Relaxed surfaces of MgNi2Sb (Fm-3m)

Miller indices refer to the conventional cell with roughly a = 6.1 Å. A slab's termination, or an adsorbate's site, needn't be the most stable one. Unless it was free, the lattice is the bulk crystal's, which may come from another functional.

A (110) slab (7 Mg, 14 Ni and 7 Sb atoms), relaxed in PBEsol:
28
Lattice="4.3092 0 0 0 6.0941 0 0 0 27.2475" pbc="T T F"
Mg 0 0 6.925
Sb 0 3.047 7.034
Ni 2.155 1.666 7.379
Ni 2.155 4.428 7.379
Ni 0 1.526 9.226
Ni 0 4.568 9.226
Sb 2.155 0 9.266
Mg 2.155 3.047 9.435
Mg 0 0 11.426
Ni 2.155 1.477 11.513
Sb 0 3.047 11.462
Ni 2.155 4.617 11.513
Sb 2.155 0 13.624
Ni 0 1.518 13.624
Mg 2.155 3.047 13.624
Ni 0 4.576 13.624
Ni 2.155 1.477 15.734
Ni 2.155 4.617 15.734
Mg 0 0 15.822
Sb 0 3.047 15.785
Mg 2.155 3.047 17.812
Sb 2.155 0 17.982
Ni 0 1.526 18.022
Ni 0 4.568 18.022
Ni 2.155 1.666 19.869
Ni 2.155 4.428 19.869
Sb 0 3.047 20.213
Mg 0 0 20.322

A (331) slab (16 Mg, 32 Ni and 16 Sb atoms), relaxed in PBEsol:
64
Lattice="4.3092 0 0 0 18.7832 0 0 0 25.5046" pbc="T T F"
Mg 0 0.382 7.276
Sb 0 16.131 7.601
Ni 0 7.756 7.782
Ni 2.155 17.502 7.833
Sb 2.155 6.508 7.948
Mg 0 13.137 8.027
Ni 2.155 14.815 8.226
Mg 2.155 3.545 8.28
Ni 2.155 8.987 8.369
Sb 0 10.23 8.391
Ni 0 5.231 8.594
Ni 2.155 11.562 8.75
Ni 0 2.262 9.143
Sb 2.155 0.737 9.31
Ni 0 17.883 9.644
Ni 0 14.99 10.019
Mg 2.155 16.478 10.056
Mg 0 7.28 10.163
Ni 2.155 5.404 10.306
Sb 2.155 13.454 10.322
Ni 0 11.846 10.628
Mg 2.155 10.01 10.77
Sb 0 4.159 10.867
Ni 2.155 2.694 11.06
Mg 0 1.098 11.43
Ni 2.155 18.432 11.722
Sb 0 16.783 12.03
Sb 2.155 7.301 12.316
Ni 0 8.663 12.257
Ni 2.155 15.186 12.304
Ni 2.155 12.181 12.473
Mg 0 13.774 12.492
Mg 2.155 4.515 13.012
Ni 0 6.108 13.031
Ni 0 3.102 13.201
Ni 2.155 9.626 13.248
Sb 0 10.987 13.188
Sb 2.155 1.506 13.474
Ni 0 18.64 13.783
Mg 2.155 17.191 14.075
Ni 0 15.595 14.444
Sb 2.155 14.13 14.638
Mg 0 8.279 14.735
Ni 2.155 6.443 14.877
Sb 0 4.835 15.183
Ni 0 12.885 15.199
Mg 2.155 11.009 15.342
Mg 0 1.811 15.448
Ni 2.155 3.299 15.486
Ni 2.155 0.406 15.861
Sb 0 17.552 16.194
Ni 2.155 16.026 16.361
Ni 0 6.727 16.755
Ni 2.155 13.058 16.91
Sb 2.155 8.058 17.113
Ni 0 9.302 17.135
Mg 0 14.744 17.224
Ni 0 3.473 17.279
Mg 2.155 5.152 17.478
Sb 0 11.781 17.556
Ni 0 0.787 17.672
Ni 2.155 10.533 17.723
Sb 2.155 2.158 17.904
Mg 2.155 17.907 18.229

A (221) slab (11 Mg, 22 Ni and 11 Sb atoms), relaxed in PBEsol:
44
Lattice="4.3092 0 0 0 12.9275 0 0 0 25.4924" pbc="T T F"
Ni 2.155 4.392 7.445
Sb 0 3.16 7.707
Mg 2.155 9.734 7.674
Sb 2.155 6.849 8.049
Ni 0 5.623 8.14
Mg 0 0.24 8.175
Ni 2.155 1.927 8.393
Ni 0 8.156 8.491
Ni 2.155 11.953 9.062
Sb 0 10.389 9.452
Mg 2.155 4.121 9.828
Ni 0 2.256 10.19
Ni 2.155 8.309 10.253
Mg 0 6.821 10.627
Sb 2.155 0.936 10.689
Ni 0 12.456 10.928
Mg 2.155 10.828 11.332
Ni 2.155 5.658 11.819
Ni 0 9.265 11.918
Sb 0 4.299 12.059
Ni 2.155 2.968 12.244
Mg 0 1.436 12.746
Sb 2.155 7.9 12.746
Ni 2.155 12.832 13.248
Sb 0 11.501 13.433
Ni 0 6.536 13.575
Ni 2.155 10.142 13.674
Mg 2.155 4.972 14.16
Ni 0 3.345 14.564
Sb 2.155 1.937 14.803
Mg 0 8.98 14.866
Ni 2.155 7.491 15.24
Ni 0 0.617 15.302
Mg 2.155 11.679 15.664
Sb 0 5.411 16.041
Ni 2.155 3.847 16.43
Ni 0 7.645 17.001
Ni 2.155 0.946 17.1
Mg 0 2.632 17.317
Sb 2.155 8.951 17.443
Ni 0 10.177 17.352
Mg 2.155 6.066 17.819
Sb 0 12.64 17.785
Ni 2.155 11.409 18.047
